Relaxed structures from a DFT study of a regular Si-O bond near the interface of nitrided SiO2 on 4H-SiC(11-20)

They can include metastable forms and reference structures, such as a clean host or a free molecule. Learned potentials proposed many of the starting structures, and made any amorphous part.

A reaction's end (C68FH5N12O60Si107), relaxed in HSE06:
253
Lattice="10.6618 0 0 0 10.0772 0 0.2082 1.0451 27.3764" pbc="T T T"
Si 2.629 0.167 0.616
C 2.718 2.128 0.58
Si 8.01 0.403 0.738
Si 0.945 2.879 0.654
Si 9.948 5.385 0.695
Si 6.195 7.814 0.73
C 6.298 9.688 0.719
Si 6.257 2.85 0.802
Si 4.586 5.28 0.797
Si 0.935 7.84 0.788
N 7.841 2.148 0.931
N 0.869 4.639 0.87
N 6.205 4.6 0.917
N 4.626 7.03 0.928
N 10.012 7.132 0.919
N 1.003 9.601 0.871
C 0.034 2.123 2.145
C 8.929 4.664 2.135
C 3.615 9.654 2.141
Si 0.07 0.234 2.184
Si 5.371 0.259 2.213
Si 3.575 2.739 2.214
Si 8.904 2.773 2.189
C 3.576 4.636 2.234
Si 1.813 5.268 2.216
Si 7.159 5.28 2.212
C 1.874 7.149 2.233
C 7.204 7.167 2.166
Si 3.644 7.747 2.222
Si 8.979 7.794 2.193
C 8.958 9.697 2.166
C 5.338 2.141 2.26
Si 2.713 0.213 3.718
Si 8.064 0.243 3.74
C 2.685 2.112 3.735
Si 0.911 2.746 3.73
Si 9.816 5.278 3.732
Si 6.295 7.793 3.74
C 6.282 9.685 3.737
C 8.056 2.146 3.759
Si 6.265 2.762 3.771
C 0.928 4.639 3.757
C 6.279 4.655 3.768
Si 4.489 5.269 3.77
C 4.515 7.169 3.777
C 9.828 7.179 3.759
Si 0.953 7.788 3.763
C 0.933 9.681 3.75
Si 0.053 0.234 5.288
Si 5.388 0.233 5.276
C 0.042 2.127 5.28
C 5.373 2.128 5.293
Si 3.592 2.744 5.278
Si 8.931 2.756 5.293
C 3.597 4.634 5.295
C 8.933 4.645 5.277
Si 1.821 5.267 5.289
Si 7.159 5.278 5.295
C 1.838 7.164 5.295
C 7.172 7.171 5.281
Si 3.615 7.791 5.296
Si 8.945 7.795 5.29
C 3.608 9.68 5.269
C 8.939 9.683 5.281
C 2.707 2.126 6.821
C 8.039 2.131 6.828
Si 0.932 2.75 6.816
Si 6.262 2.754 6.823
C 0.934 4.639 6.823
C 6.267 4.643 6.827
Si 4.49 5.27 6.825
Si 9.824 5.274 6.816
C 4.499 7.166 6.831
C 9.832 7.168 6.823
Si 0.945 7.79 6.824
Si 6.275 7.793 6.813
C 0.941 9.679 6.829
C 6.271 9.681 6.813
Si 2.715 10.31 6.814
Si 8.048 10.314 6.818
C 7.167 7.167 8.343
Si 5.38 10.314 8.345
C 5.371 2.129 8.35
C 10.705 2.125 8.354
Si 3.596 2.751 8.36
Si 8.929 2.75 8.363
C 3.599 4.64 8.357
C 8.932 4.639 8.353
Si 1.824 5.27 8.353
Si 7.158 5.275 8.355
C 1.835 7.165 8.356
Si 3.609 7.792 8.362
Si 8.942 7.79 8.351
C 3.604 9.681 8.356
C 8.938 9.679 8.355
Si 10.713 10.309 8.368
C 2.702 2.126 9.905
C 8.034 2.127 9.9
Si 0.924 2.745 9.892
Si 6.258 2.755 9.88
C 0.93 4.635 9.884
C 6.266 4.644 9.888
Si 4.492 5.273 9.886
Si 9.816 5.266 9.89
C 4.505 7.17 9.898
C 9.835 7.161 9.881
Si 0.949 7.786 9.889
Si 6.28 7.793 9.874
C 0.941 9.675 9.918
C 6.272 9.681 9.872
Si 2.716 10.308 9.901
Si 8.049 10.311 9.891
C 5.372 2.139 11.407
C 10.694 2.119 11.424
Si 8.91 2.736 11.449
Si 3.584 2.755 11.444
C 3.611 4.647 11.418
C 8.915 4.631 11.432
Si 1.826 5.257 11.409
Si 7.143 5.277 11.423
C 1.847 7.164 11.416
C 7.171 7.173 11.399
Si 3.625 7.792 11.438
Si 8.958 7.791 11.41
C 3.606 9.688 11.444
C 8.935 9.682 11.43
Si 5.393 10.316 11.401
Si 10.711 10.3 11.468
C 0.92 4.615 12.943
Si 9.832 5.273 12.942
C 9.883 7.161 12.937
C 6.289 9.683 12.936
C 2.656 2.136 13.025
C 8.008 2.115 13.02
Si 0.879 2.71 12.988
Si 6.241 2.761 12.958
C 6.255 4.652 12.996
Si 4.473 5.277 12.974
C 4.541 7.16 13.001
Si 0.984 7.785 12.961
Si 6.31 7.789 12.952
Si 2.702 10.33 12.99
Si 8.067 10.289 12.996
C 0.946 9.671 13.072
N 5.214 2.134 14.23
N 7.311 7.129 14.241
N 10.559 2.002 14.293
N 3.48 4.616 14.284
N 1.991 7.106 14.273
N 9.009 9.569 14.33
Si 1.869 5.335 14.375
Si 7.23 5.373 14.443
Si 8.919 7.807 14.405
Si 5.348 10.452 14.355
Si 8.979 2.757 14.511
Si 3.637 2.863 14.453
C 8.981 4.655 14.524
Si 3.603 7.819 14.468
C 3.65 9.682 14.463
Si 10.592 10.334 14.56
H 3.143 10.036 15.37
O 6.353 10.124 15.565
O 0.888 5.1 15.665
O 9.601 7.079 15.703
H 8.407 2.259 15.779
O 6.445 4.939 15.784
Si 9.961 5.482 15.899
O 4.175 7.34 15.905
H 1.433 7.422 15.938
O 3.153 2.526 15.984
O 0.451 9.952 16.076
F 1.28 7.492 16.869
O 4.149 4.686 17.109
Si 6.411 10.034 17.149
Si 5.728 5.061 17.209
Si 3.339 3.322 17.404
O 9.56 5.065 17.404
Si 4.642 7.619 17.43
O 5.154 9.139 17.605
O 7.786 9.36 17.588
O 6.426 1.436 17.743
O 5.837 6.575 17.741
Si 0.56 9.98 17.721
O 0.377 1.455 18.122
O 1.908 3.564 18.076
O 6.406 4.017 18.227
O 1.992 9.551 18.349
O 4.236 2.511 18.489
O 3.462 7.381 18.493
O 10.094 9.163 18.563
Si 5.842 2.579 18.692
Si 0.941 2.661 19.011
Si 9.889 5.033 18.987
Si 8.546 9.301 19.006
O 0.455 6.028 19.345
O 10.32 3.543 19.432
Si 2.765 8.548 19.361
O 7.912 8.04 19.789
O 8.628 5.511 19.891
O 8.272 10.6 19.945
O 3.977 9.325 20.089
O 6.322 2.343 20.197
O 1.801 2.177 20.288
O 1.798 7.922 20.502
Si 0.679 6.798 20.751
Si 8.448 6.878 20.759
Si 7.221 1.233 20.957
O 9.913 7.406 21.232
Si 4.578 9.813 21.495
O 6.157 10.195 21.48
O 3.746 1.066 21.843
Si 2.348 1.85 21.755
O 1.055 5.742 21.927
O 7.475 6.641 22.019
O 8.072 2.004 22.101
O 1.184 0.98 22.483
O 2.646 3.179 22.635
O 4.32 8.628 22.561
O 9.694 4.147 22.67
O 7.015 4.245 22.942
Si 8.337 3.303 23.038
Si 0.198 5.182 23.183
Si 6.853 5.824 23.283
O 5.317 6.333 23.549
Si 4.946 7.904 23.853
O 10.204 6.389 24.003
O 6.399 8.542 24.083
Si 1.024 10.855 24.077
Si 2.321 3.402 24.202
O 1.217 4.558 24.26
O 10.137 10.739 24.448
O 1.9 9.598 24.544
O 8.578 2.793 24.562
O 7.705 6.01 24.658
O 1.651 2.071 24.823
O 7.563 10.531 25.034
O 3.603 3.745 25.106
Si 9.107 6.676 25.129
O 4.003 8.234 25.141
O 8.893 8.274 25.078
Si 8.892 1.347 25.199
Si 7.437 8.944 25.22
Si 2.844 9.178 25.781
Si 4.041 3.991 26.636
O 9.533 6.132 26.594
O 6.909 8.408 26.643
O 3.385 10.491 26.631
O 9.16 1.34 26.788
H 0.413 3.617 26.795
O 1.887 8.373 26.809
O 5.59 3.471 26.852
O 4.111 5.615 26.867
H 5.967 11.076 27.204

A reaction's end (C68FH5N12O60Si107), relaxed in HSE06:
253
Lattice="10.6618 0 0 0 10.0772 0 0.2082 1.0451 27.3764" pbc="T T T"
Si 2.632 0.17 0.612
C 2.721 2.132 0.577
Si 8.009 0.406 0.742
Si 0.948 2.886 0.653
Si 9.95 5.39 0.694
Si 6.196 7.819 0.725
C 6.299 9.692 0.715
Si 6.261 2.856 0.799
Si 4.588 5.286 0.795
Si 0.938 7.844 0.788
N 7.845 2.153 0.927
N 0.873 4.646 0.868
N 6.209 4.607 0.914
N 4.627 7.037 0.924
N 10.014 7.138 0.917
N 1.005 9.606 0.866
C 0.037 2.132 2.142
C 8.932 4.672 2.134
C 3.617 9.662 2.137
Si 0.074 0.242 2.181
Si 5.373 0.267 2.21
Si 3.578 2.747 2.211
Si 8.908 2.781 2.187
C 3.579 4.645 2.231
Si 1.816 5.277 2.214
Si 7.162 5.288 2.209
C 1.876 7.157 2.234
C 7.206 7.175 2.162
Si 3.647 7.755 2.22
Si 8.981 7.802 2.193
C 8.961 9.704 2.166
C 5.342 2.149 2.257
Si 2.716 0.224 3.715
Si 8.066 0.255 3.739
C 2.688 2.123 3.733
Si 0.914 2.757 3.728
Si 9.82 5.289 3.733
Si 6.298 7.804 3.736
C 0.936 9.693 3.747
C 6.284 9.697 3.733
C 8.06 2.157 3.758
Si 6.268 2.773 3.769
C 0.931 4.65 3.754
C 6.283 4.667 3.766
Si 4.493 5.28 3.767
C 4.518 7.181 3.774
C 9.83 7.19 3.76
Si 0.956 7.8 3.762
Si 0.056 0.248 5.285
Si 5.39 0.248 5.272
C 0.045 2.141 5.277
C 5.377 2.142 5.29
Si 3.596 2.758 5.276
Si 8.936 2.77 5.293
C 3.602 4.648 5.291
C 8.937 4.66 5.279
Si 1.825 5.281 5.286
Si 7.163 5.292 5.293
C 1.84 7.178 5.293
C 7.175 7.185 5.276
Si 3.618 7.805 5.293
Si 8.948 7.809 5.292
C 3.611 9.694 5.265
C 8.942 9.697 5.279
C 2.712 2.142 6.818
C 8.044 2.149 6.828
Si 0.937 2.767 6.814
Si 6.267 2.772 6.821
C 0.939 4.655 6.819
C 6.273 4.661 6.826
Si 4.496 5.287 6.822
Si 9.83 5.291 6.82
C 4.502 7.183 6.827
C 9.834 7.185 6.829
Si 0.947 7.807 6.824
Si 6.277 7.81 6.807
C 0.943 9.695 6.826
C 6.274 9.698 6.807
Si 2.718 10.327 6.811
Si 8.05 10.331 6.814
C 5.377 2.15 8.348
Si 1.83 5.289 8.349
C 7.168 7.187 8.334
C 8.94 9.699 8.35
Si 5.381 10.334 8.338
C 10.709 2.144 8.351
Si 3.601 2.77 8.358
Si 8.935 2.773 8.364
C 3.606 4.659 8.352
C 8.94 4.662 8.362
Si 7.165 5.295 8.356
C 1.835 7.184 8.355
Si 3.609 7.81 8.358
Si 8.942 7.811 8.361
C 3.605 9.7 8.351
Si 10.715 10.329 8.365
C 2.709 2.146 9.902
C 8.042 2.155 9.903
Si 0.931 2.765 9.89
Si 6.264 2.779 9.879
C 0.94 4.654 9.876
C 6.278 4.666 9.891
Si 4.502 5.293 9.881
Si 9.829 5.293 9.903
C 4.502 7.19 9.893
C 9.834 7.188 9.903
Si 0.948 7.809 9.89
Si 6.28 7.816 9.86
C 0.942 9.696 9.913
C 6.273 9.705 9.863
Si 2.716 10.328 9.895
Si 8.051 10.336 9.881
C 10.704 2.136 11.424
C 5.378 2.163 11.405
Si 3.59 2.775 11.444
Si 8.926 2.777 11.449
C 3.626 4.666 11.411
Si 1.837 5.282 11.398
Si 7.162 5.301 11.429
C 1.828 7.186 11.416
C 7.171 7.196 11.377
Si 3.608 7.808 11.432
Si 8.954 7.821 11.44
C 3.6 9.706 11.437
C 8.933 9.713 11.417
Si 5.384 10.341 11.388
C 8.939 4.672 11.459
Si 10.713 10.316 11.464
C 0.94 4.636 12.916
Si 6.276 7.809 12.902
C 6.286 9.708 12.912
C 2.667 2.147 13.028
C 8.021 2.177 13.016
Si 0.892 2.733 12.984
Si 6.252 2.786 12.959
C 6.297 4.671 13.011
Si 4.512 5.29 12.961
Si 9.862 5.32 12.988
C 4.525 7.175 12.982
C 9.859 7.21 13.036
Si 0.984 7.776 12.998
Si 2.698 10.339 12.988
Si 8.052 10.36 12.953
C 0.944 9.676 13.075
N 5.238 2.122 14.228
N 2.004 7.03 14.247
N 7.248 7.148 14.171
N 10.572 2.023 14.293
N 3.556 4.597 14.262
Si 1.943 5.272 14.348
N 8.969 9.679 14.281
Si 5.344 10.439 14.342
Si 8.771 7.944 14.424
Si 9.004 2.8 14.522
Si 3.67 2.855 14.457
Si 7.269 5.418 14.476
Si 3.571 7.798 14.467
C 3.639 9.671 14.455
Si 10.573 10.36 14.529
C 9.079 4.736 14.615
H 3.141 10.035 15.363
O 1.1 4.623 15.599
O 6.322 10.068 15.565
H 8.415 2.291 15.778
O 6.469 4.966 15.805
O 4.168 7.329 15.9
O 3.199 2.509 15.996
O 8.893 7.511 15.978
Si 10.294 5.214 16.063
O 0.374 9.901 16.067
F 0.285 6.614 16.528
H 9.568 7.901 16.532
O 4.149 4.686 17.115
Si 5.728 5.071 17.218
Si 6.344 10.037 17.151
Si 3.341 3.318 17.41
Si 4.614 7.611 17.423
O 9.661 4.684 17.456
O 5.086 9.144 17.621
O 6.371 1.46 17.692
O 7.701 9.385 17.651
Si 0.508 9.966 17.702
O 5.815 6.584 17.762
O 1.909 3.521 18.111
O 0.384 1.419 18.16
O 6.401 4.028 18.245
O 1.918 9.406 18.254
O 4.229 2.531 18.524
O 3.414 7.339 18.465
O 10.032 9.109 18.497
Si 5.837 2.585 18.691
Si 9.913 4.876 19.05
Si 8.501 9.257 19.027
Si 0.994 2.594 19.071
O 0.437 5.947 19.339
Si 2.713 8.496 19.339
O 10.401 3.446 19.623
O 7.899 7.96 19.769
O 8.621 5.416 19.873
O 8.298 10.538 20
O 3.882 9.323 20.084
O 6.35 2.304 20.178
O 1.902 2.052 20.284
O 1.75 7.872 20.48
Si 0.655 6.728 20.741
Si 8.427 6.791 20.737
Si 7.212 1.186 20.965
O 9.886 7.326 21.216
O 6.135 10.133 21.426
Si 4.556 9.751 21.484
Si 2.38 1.792 21.788
O 3.767 0.999 21.93
O 1.044 5.687 21.921
O 7.449 6.566 21.995
O 8.039 1.955 22.128
O 1.181 0.956 22.494
O 4.327 8.537 22.523
O 2.66 3.143 22.639
O 9.662 4.121 22.669
Si 8.315 3.264 23.05
O 6.987 4.195 22.96
Si 0.18 5.142 23.181
Si 6.843 5.777 23.288
O 5.315 6.293 23.572
Si 4.946 7.867 23.849
O 10.207 6.362 23.999
O 6.395 8.521 24.067
Si 1.024 10.831 24.09
Si 2.324 3.375 24.205
O 1.198 4.511 24.251
O 1.901 9.573 24.546
O 10.138 10.718 24.459
O 8.578 2.771 24.573
O 7.713 5.978 24.647
O 1.665 2.042 24.832
O 7.562 10.511 25.025
O 3.599 3.746 25.106
Si 9.108 6.656 25.123
O 4.007 8.226 25.131
O 8.885 8.252 25.06
Si 8.891 1.324 25.206
Si 7.431 8.925 25.21
Si 2.852 9.168 25.784
Si 4.043 3.996 26.636
O 9.535 6.13 26.593
O 6.904 8.403 26.636
O 3.389 10.487 26.628
O 9.157 1.324 26.792
O 5.593 3.478 26.847
H 0.417 3.623 26.792
O 1.895 8.368 26.815
O 4.114 5.621 26.863
H 5.971 11.084 27.2
